Relaxed surfaces of Tm5Hg2Te2 (Cmce)

Miller indices refer to the conventional cell with roughly a = 15.3 Å, b = 8.0 Å, c = 8.0 Å. A slab's termination, or an adsorbate's site, needn't be the most stable one. Unless it was free, the lattice is the bulk crystal's, which may come from another functional.

A (100) slab with C added as an adsorbate (1 C, 4 Hg, 4 Te and 10 Tm atoms, net moment 0.4 μB), relaxed in RPBE with the first 12 atoms held:
19
Lattice="8.0503 0 0 0 8.0643 0 0 0 21.6461" pbc="T T F"
Te 0 0 6.383
Te 4.025 4.032 6.383
Tm 2.661 1.367 7.598
Tm 6.687 2.665 7.598
Tm 1.364 5.399 7.598
Tm 5.389 6.697 7.598
Tm 0 0 9.573
Hg 5.09 1.066 9.573
Hg 1.064 2.966 9.573
Tm 4.025 4.032 9.573
Hg 6.986 5.099 9.573
Hg 2.961 6.998 9.573
Tm 5.359 6.728 11.489
Tm 6.755 2.647 11.7
Tm 1.38 5.33 11.699
C 0.846 3.187 11.939
Tm 2.399 1.633 11.968
Te 4.201 4.159 12.868
Te 7.925 7.891 12.866

A (100) slab with O added as an adsorbate (4 Hg, 1 O, 4 Te and 10 Tm atoms), relaxed in RPBE with the first 12 atoms held:
19
Lattice="8.0503 0 0 0 8.0643 0 0 0 21.6461" pbc="T T F"
Te 0 0 6.383
Te 4.025 4.032 6.383
Tm 2.661 1.367 7.598
Tm 6.687 2.665 7.598
Tm 1.364 5.399 7.598
Tm 5.389 6.697 7.598
Tm 0 0 9.573
Hg 5.09 1.066 9.573
Hg 1.064 2.966 9.573
Tm 4.025 4.032 9.573
Hg 6.986 5.099 9.573
Hg 2.961 6.998 9.573
Tm 1.311 5.346 11.436
Tm 2.786 1.277 11.714
Tm 5.298 6.825 11.716
Tm 6.127 2.102 12.047
O 4.641 0.617 12.596
Te 3.878 4.164 12.841
Te 0.133 7.912 12.843

A (100) slab with O added as an adsorbate (4 Hg, 1 O, 4 Te and 10 Tm atoms, net moment 0.2 μB), relaxed in RPBE with the first 12 atoms held:
19
Lattice="8.0503 0 0 0 8.0643 0 0 0 21.6461" pbc="T T F"
Te 0 0 6.383
Te 4.025 4.032 6.383
Tm 2.661 1.367 7.598
Tm 6.687 2.665 7.598
Tm 1.364 5.399 7.598
Tm 5.389 6.697 7.598
Tm 0 0 9.573
Hg 5.09 1.066 9.573
Hg 1.064 2.966 9.573
Tm 4.025 4.032 9.573
Hg 6.986 5.099 9.573
Hg 2.961 6.998 9.573
Tm 6.669 2.647 11.506
Tm 1.374 5.409 11.5
Tm 2.805 1.228 11.795
Tm 5.25 6.841 11.795
O 4.048 0.023 12.823
Te 4.024 4.038 12.761
Te 0.006 8.063 12.762

A (100) slab (4 Hg, 4 Te and 10 Tm atoms), relaxed in RPBE with the first 12 atoms held:
18
Lattice="8.0503 0 0 0 8.0643 0 0 0 21.6461" pbc="T T F"
Te 0 0 6.383
Te 4.025 4.032 6.383
Tm 2.661 1.367 7.598
Tm 6.687 2.665 7.598
Tm 1.364 5.399 7.598
Tm 5.389 6.697 7.598
Tm 0 0 9.573
Hg 5.09 1.066 9.573
Hg 1.064 2.966 9.573
Tm 4.025 4.032 9.573
Hg 6.986 5.099 9.573
Hg 2.961 6.998 9.573
Tm 2.661 1.363 11.548
Tm 6.687 2.665 11.548
Tm 1.359 5.394 11.545
Tm 5.384 6.697 11.548
Te 4.023 4.027 12.765
Te 8.046 8.062 12.765
